Relaxed structures: Fm-3m RbF(100) on Amm2 BaTiO3(100)

5 cells of RbF(100) on 5 of BaTiO3(100), with [03-1] along [031]; the film is strained by +1.7% and +1.4% in the plane and −0.4% along its normal. The learned potential PET-MAD placed the film on the substrate, for up to three pairs of terminations. DFT then relaxed up to 6 Å on each side of the interface, with the rest of the substrate held and the rest of the film rigid, and the same atoms of each slab alone.

The interface (25 Ba, 35 F, 75 O, 35 Rb and 25 Ti atoms), relaxed in r2SCAN+rVV10:
195
Lattice="-8.0162 4.0134 0 -4.0345 -8.0268 0 0 0 51.2" pbc="T T F"
O -5.98 -5.962 6.859
Ba -8.033 -4.016 6.906
Ba -4.02 -4.016 6.906
O -9.983 -1.949 6.859
O -5.97 -1.949 6.859
O -1.956 -1.949 6.859
Ba -8.022 -0.002 6.906
Ba -4.009 -0.002 6.906
O -5.959 2.065 6.859
Ba -8.012 4.011 6.906
Ti -6.064 -6.054 8.751
O -7.977 -5.98 8.765
O -3.964 -5.98 8.765
O -10.003 -3.945 8.765
O -5.99 -3.945 8.765
Ti -10.067 -2.04 8.751
O -7.966 -1.967 8.765
Ti -6.053 -2.04 8.751
O -3.953 -1.967 8.765
Ti -2.04 -2.04 8.751
O -9.992 0.068 8.765
O -5.979 0.068 8.765
O -1.966 0.068 8.765
O -7.956 2.046 8.765
Ti -6.043 1.973 8.751
O -5.981 -5.965 10.794
Ba -12.045 -4.01 10.802
Ba -8.031 -4.01 10.802
Ba -4.018 -4.01 10.802
O -9.984 -1.951 10.794
O -5.971 -1.951 10.794
O -1.958 -1.951 10.794
Ba -8.021 0.003 10.802
Ba -4.007 0.003 10.802
O -5.96 2.062 10.794
Ti -6.077 -6.061 12.764
O -7.961 -5.971 12.764
O -3.948 -5.971 12.764
O -9.995 -3.932 12.764
O -5.982 -3.932 12.764
Ti -10.08 -2.048 12.764
O -7.951 -1.958 12.764
Ti -6.067 -2.048 12.764
O -3.937 -1.958 12.764
Ti -2.054 -2.048 12.764
O -9.985 0.081 12.764
O -5.971 0.081 12.764
O -1.958 0.081 12.764
Ti -6.056 1.965 12.764
O -7.94 2.055 12.764
O -5.981 -5.965 14.749
Ba -12.045 -4.008 14.749
Ba -8.032 -4.008 14.749
Ba -4.019 -4.008 14.749
O -9.984 -1.952 14.749
O -5.97 -1.952 14.749
O -1.957 -1.952 14.749
Ba -8.022 0.005 14.749
Ba -4.008 0.005 14.749
O -5.96 2.062 14.749
Ti -6.077 -6.061 16.735
O -7.961 -5.971 16.735
O -3.948 -5.971 16.735
O -9.995 -3.932 16.735
O -5.982 -3.932 16.735
Ti -10.08 -2.048 16.735
O -7.951 -1.958 16.735
Ti -6.067 -2.048 16.735
O -3.937 -1.958 16.735
Ti -2.054 -2.048 16.735
O -9.985 0.081 16.735
O -5.971 0.081 16.735
O -1.958 0.081 16.735
Ti -6.056 1.965 16.735
O -7.94 2.055 16.735
O -5.981 -5.965 18.721
Ba -12.045 -4.008 18.721
Ba -8.032 -4.008 18.721
Ba -4.019 -4.008 18.721
O -9.984 -1.952 18.721
O -5.97 -1.952 18.721
O -1.957 -1.952 18.721
Ba -8.022 0.005 18.721
Ba -4.008 0.005 18.721
O -5.96 2.062 18.721
Ti -6.09 -6.075 20.701
O -7.949 -5.968 20.705
O -3.936 -5.967 20.705
O -9.992 -3.921 20.704
O -5.977 -3.92 20.705
Ti -10.093 -2.063 20.702
Ti -6.081 -2.061 20.7
Ti -2.066 -2.06 20.692
O -7.938 -1.954 20.704
O -3.924 -1.953 20.706
O -9.98 0.096 20.705
O -5.967 0.092 20.704
O -1.954 0.092 20.705
Ti -6.07 1.952 20.702
O -7.93 2.06 20.705
Ba -4.033 -8.022 22.723
O -5.974 -5.96 22.694
Ba -8.035 -4.015 22.72
Ba -4.021 -4.014 22.723
O -9.976 -1.946 22.689
O -5.965 -1.945 22.694
O -1.95 -1.943 22.697
Ba -8.024 0.001 22.721
Ba -4.015 0.002 22.723
O -5.956 2.066 22.692
Ti -6.106 -6.08 24.633
Ti -10.097 -2.088 24.631
Ti -6.101 -2.072 24.628
Ti -2.067 -2.065 24.614
Ti -6.079 1.947 24.634
O -7.928 -5.959 24.668
O -3.908 -5.956 24.672
O -9.979 -3.908 24.66
O -5.965 -3.898 24.67
O -7.925 -1.944 24.666
O -3.9 -1.941 24.679
O -9.961 0.122 24.676
O -5.961 0.115 24.675
O -1.942 0.115 24.682
O -7.91 2.077 24.679
F -5.92 2.092 26.643
F -5.965 -5.923 26.657
Rb -3.939 -3.967 26.701
F -9.961 -1.973 26.652
F -5.995 -1.937 26.667
F -1.936 -1.94 26.69
Rb -3.998 -0.037 26.728
Rb -8.009 0.067 26.741
Rb -4.057 -7.975 26.765
Rb -7.982 -3.989 26.804
Rb -1.639 -2.035 29.688
F -5.193 -7.273 29.804
F -7.652 -4.035 29.793
Rb -10.417 -3.591 29.795
F -4.402 -1.59 29.806
Rb -7.162 -1.265 29.792
F -10.066 -0.797 29.832
Rb -4.041 1.235 29.846
F -6.848 1.54 29.838
Rb -4.879 -4.496 29.858
Rb -5.24 -7.247 32.558
F -4.832 -4.438 32.558
Rb -7.64 -4.037 32.558
F -10.448 -3.635 32.558
F -1.615 -2.03 32.558
Rb -4.423 -1.629 32.558
F -7.231 -1.227 32.558
Rb -10.04 -0.826 32.558
F -4.014 1.181 32.558
Rb -6.823 1.582 32.558
F -5.24 -7.247 35.341
Rb -4.832 -4.438 35.341
F -7.64 -4.037 35.341
Rb -10.448 -3.635 35.341
Rb -1.615 -2.03 35.341
F -4.423 -1.629 35.341
Rb -7.231 -1.227 35.341
F -10.04 -0.826 35.341
Rb -4.014 1.181 35.341
F -6.823 1.582 35.341
Rb -5.24 -7.247 38.125
F -4.832 -4.438 38.125
Rb -7.64 -4.037 38.125
F -10.448 -3.635 38.125
F -1.615 -2.03 38.125
Rb -4.423 -1.629 38.125
F -7.231 -1.227 38.125
Rb -10.04 -0.826 38.125
F -4.014 1.181 38.125
Rb -6.823 1.582 38.125
F -5.244 -7.245 40.935
Rb -4.822 -4.429 40.906
F -7.644 -4.035 40.935
Rb -10.438 -3.626 40.906
Rb -1.605 -2.021 40.906
F -4.426 -1.626 40.935
Rb -7.221 -1.219 40.906
F -10.043 -0.824 40.935
Rb -4.004 1.19 40.906
F -6.826 1.584 40.935
F -4.833 -4.44 43.645
F -10.45 -3.637 43.645
F -1.616 -2.031 43.645
F -7.233 -1.229 43.645
F -4.016 1.179 43.645
Rb -5.241 -7.247 43.694
Rb -7.64 -4.036 43.694
Rb -4.423 -1.628 43.694
Rb -10.04 -0.825 43.694
Rb -6.823 1.583 43.694

The strained slab of Fm-3m RbF(100) alone (35 F and 35 Rb atoms), relaxed in r2SCAN+rVV10:
70
Lattice="-8.0162 4.0134 0 -4.0345 -8.0268 0 0 0 30.24" pbc="T T F"
Rb -5.314 -7.248 6.766
F -4.906 -4.439 6.817
Rb -7.714 -4.037 6.766
F -10.523 -3.636 6.817
F -1.689 -2.031 6.817
Rb -4.497 -1.629 6.766
F -7.306 -1.228 6.817
Rb -10.113 -0.826 6.766
F -4.089 1.18 6.817
Rb -6.896 1.582 6.766
F -5.316 -7.248 9.53
F -7.715 -4.037 9.53
F -4.498 -1.629 9.53
F -10.115 -0.826 9.53
F -6.898 1.582 9.53
Rb -4.904 -4.439 9.56
Rb -10.521 -3.636 9.56
Rb -1.687 -2.031 9.56
Rb -7.304 -1.228 9.56
Rb -4.087 1.18 9.56
Rb -5.312 -7.249 12.338
F -4.904 -4.439 12.338
Rb -7.712 -4.038 12.338
F -10.52 -3.637 12.338
F -1.687 -2.031 12.338
Rb -4.495 -1.63 12.338
F -7.303 -1.229 12.338
Rb -10.112 -0.828 12.338
F -4.086 1.179 12.338
Rb -6.895 1.581 12.338
F -5.312 -7.249 15.122
Rb -4.904 -4.439 15.122
F -7.712 -4.038 15.122
Rb -10.52 -3.637 15.122
Rb -1.687 -2.031 15.122
F -4.495 -1.63 15.122
Rb -7.303 -1.229 15.122
F -10.112 -0.828 15.122
Rb -4.086 1.179 15.122
F -6.895 1.581 15.122
Rb -5.312 -7.249 17.905
F -4.904 -4.439 17.905
Rb -7.712 -4.038 17.905
F -10.52 -3.637 17.905
F -1.687 -2.031 17.905
Rb -4.495 -1.63 17.905
F -7.303 -1.229 17.905
Rb -10.112 -0.828 17.905
F -4.086 1.179 17.905
Rb -6.895 1.581 17.905
F -5.316 -7.247 20.716
Rb -4.894 -4.431 20.686
F -7.716 -4.036 20.716
Rb -10.51 -3.628 20.686
Rb -1.677 -2.023 20.686
F -4.499 -1.628 20.716
Rb -7.293 -1.22 20.686
F -10.115 -0.825 20.716
Rb -4.076 1.188 20.686
F -6.898 1.583 20.716
F -4.906 -4.441 23.425
F -10.522 -3.639 23.425
F -1.689 -2.033 23.425
F -7.305 -1.23 23.425
F -4.088 1.178 23.425
Rb -5.313 -7.248 23.474
Rb -7.713 -4.038 23.474
Rb -4.495 -1.63 23.474
Rb -10.112 -0.827 23.474
Rb -6.895 1.581 23.474

The interface (25 Ba, 35 F, 75 O, 35 Rb and 25 Ti atoms), relaxed in r2SCAN+rVV10:
195
Lattice="-8.0162 4.0134 0 -4.0345 -8.0268 0 0 0 51.2" pbc="T T F"
O -7.891 -5.929 6.817
O -3.878 -5.929 6.817
O -9.95 -3.867 6.818
O -5.936 -3.867 6.818
O -7.881 -1.916 6.817
O -3.867 -1.916 6.817
O -9.939 0.146 6.818
O -5.926 0.146 6.818
O -1.912 0.146 6.818
O -7.87 2.098 6.817
Ti -6.092 -6.077 6.938
Ti -10.095 -2.063 6.938
Ti -6.081 -2.063 6.938
Ti -2.068 -2.063 6.938
Ti -6.071 1.95 6.938
Ba -12.043 -4.007 8.735
Ba -8.029 -4.007 8.735
Ba -4.016 -4.007 8.735
Ba -8.018 0.006 8.735
Ba -4.005 0.006 8.735
O -5.973 -5.959 8.817
O -9.976 -1.945 8.817
O -5.963 -1.945 8.817
O -1.949 -1.945 8.817
O -5.952 2.068 8.817
Ti -6.096 -6.079 10.819
O -7.94 -5.962 10.803
O -3.927 -5.962 10.803
O -9.984 -3.913 10.804
O -5.971 -3.913 10.804
Ti -10.099 -2.066 10.819
Ti -6.086 -2.066 10.819
Ti -2.073 -2.066 10.819
O -7.93 -1.949 10.803
O -3.916 -1.949 10.803
O -9.974 0.1 10.804
O -5.96 0.1 10.804
O -1.947 0.1 10.804
Ti -6.075 1.947 10.819
O -7.919 2.064 10.803
O -5.981 -5.965 12.785
Ba -12.045 -4.008 12.785
Ba -8.032 -4.008 12.785
Ba -4.019 -4.008 12.785
O -9.984 -1.952 12.785
O -5.97 -1.952 12.785
O -1.957 -1.952 12.785
Ba -8.022 0.005 12.785
Ba -4.008 0.005 12.785
O -5.96 2.062 12.785
Ti -6.077 -6.061 14.77
O -7.961 -5.971 14.77
O -3.948 -5.971 14.77
O -9.995 -3.932 14.77
O -5.982 -3.932 14.77
Ti -10.08 -2.048 14.77
O -7.951 -1.958 14.77
Ti -6.067 -2.048 14.77
O -3.937 -1.958 14.77
Ti -2.054 -2.048 14.77
O -9.985 0.081 14.77
O -5.971 0.081 14.77
O -1.958 0.081 14.77
Ti -6.056 1.965 14.77
O -7.94 2.055 14.77
O -5.981 -5.965 16.756
Ba -12.045 -4.008 16.756
Ba -8.032 -4.008 16.756
Ba -4.019 -4.008 16.756
O -9.984 -1.952 16.756
O -5.97 -1.952 16.756
O -1.957 -1.952 16.756
Ba -8.022 0.005 16.756
Ba -4.008 0.005 16.756
O -5.96 2.062 16.756
Ti -6.077 -6.061 18.742
O -7.961 -5.971 18.742
O -3.948 -5.971 18.742
O -9.995 -3.932 18.742
O -5.982 -3.932 18.742
Ti -10.08 -2.048 18.742
O -7.951 -1.958 18.742
Ti -6.067 -2.048 18.742
O -3.937 -1.958 18.742
Ti -2.054 -2.048 18.742
O -9.985 0.081 18.742
O -5.971 0.081 18.742
O -1.958 0.081 18.742
Ti -6.056 1.965 18.742
O -7.94 2.055 18.742
O -5.983 -5.967 20.724
Ba -12.039 -3.998 20.702
Ba -8.038 -4.003 20.703
Ba -4.011 -4.01 20.701
O -9.986 -1.955 20.699
O -5.972 -1.953 20.72
O -1.958 -1.953 20.721
Ba -8.021 0.001 20.7
Ba -4.006 0.008 20.702
O -5.963 2.061 20.723
Ti -6.034 -6.029 22.749
O -3.968 -5.976 22.738
O -10.007 -3.957 22.737
O -5.988 -3.949 22.741
Ti -2.025 -2.064 22.745
O -7.967 -1.97 22.723
Ti -6.079 -2.039 22.749
O -3.949 -1.969 22.739
O -9.989 0.061 22.724
O -5.983 0.075 22.741
O -7.963 2.051 22.74
O -7.97 -5.976 22.753
Ti -10.063 -2.034 22.787
O -1.962 0.072 22.75
Ti -6.054 2.01 22.752
Ba -4 0.003 24.504
Ba -8.034 -4.088 24.632
Ba -4.025 -3.934 24.622
O -9.965 -1.945 24.634
Ba -7.946 0.012 24.629
Ba -0.077 0.006 24.625
O -5.948 -5.955 24.666
O -6.004 -1.951 24.656
O -1.962 -1.998 24.66
O -5.98 2.084 24.663
Rb -5.009 -5.659 27.622
F -7.776 -5.123 27.597
Rb -1.766 -3.122 27.615
F -4.477 -2.853 27.63
Rb -7.279 -2.332 27.639
F -1.252 -0.343 27.628
F -6.999 0.376 27.598
Rb -6.45 3.162 27.643
F -10.172 -2.007 27.858
Rb -4.149 0.011 27.857
F -4.992 -5.613 30.447
Rb -7.757 -5.157 30.444
F -1.731 -3.154 30.438
Rb -4.519 -2.845 30.444
F -7.301 -2.384 30.435
Rb -1.273 -0.375 30.441
Rb -6.987 0.405 30.447
F -6.513 3.176 30.442
Rb -10.16 -1.991 30.469
F -4.135 0.018 30.471
Rb -4.943 -5.604 33.231
F -7.751 -5.202 33.231
Rb -1.726 -3.196 33.231
F -4.534 -2.794 33.231
Rb -7.342 -2.393 33.231
F -10.15 -1.991 33.231
F -1.317 -0.386 33.231
Rb -4.125 0.015 33.231
F -6.933 0.417 33.231
Rb -6.525 3.226 33.231
F -4.943 -5.604 36.014
Rb -7.751 -5.202 36.014
F -1.726 -3.196 36.014
Rb -4.534 -2.794 36.014
F -7.342 -2.393 36.014
Rb -10.15 -1.991 36.014
Rb -1.317 -0.386 36.014
F -4.125 0.015 36.014
Rb -6.933 0.417 36.014
F -6.525 3.226 36.014
Rb -4.943 -5.604 38.797
F -7.751 -5.202 38.797
Rb -1.726 -3.196 38.797
F -4.534 -2.794 38.797
Rb -7.342 -2.393 38.797
F -10.15 -1.991 38.797
F -1.317 -0.386 38.797
Rb -4.125 0.015 38.797
F -6.933 0.417 38.797
Rb -6.525 3.226 38.797
F -4.946 -5.601 41.608
Rb -7.741 -5.194 41.579
F -1.729 -3.193 41.608
Rb -4.524 -2.785 41.579
F -7.346 -2.391 41.608
Rb -10.14 -1.983 41.579
Rb -1.307 -0.377 41.579
F -4.129 0.017 41.608
Rb -6.923 0.425 41.579
F -6.528 3.228 41.608
F -7.753 -5.204 44.318
F -4.536 -2.796 44.318
F -10.152 -1.993 44.318
F -1.319 -0.388 44.318
F -6.935 0.415 44.318
Rb -4.943 -5.603 44.367
Rb -1.726 -3.195 44.367
Rb -7.343 -2.392 44.367
Rb -4.126 0.016 44.367
Rb -6.525 3.227 44.367
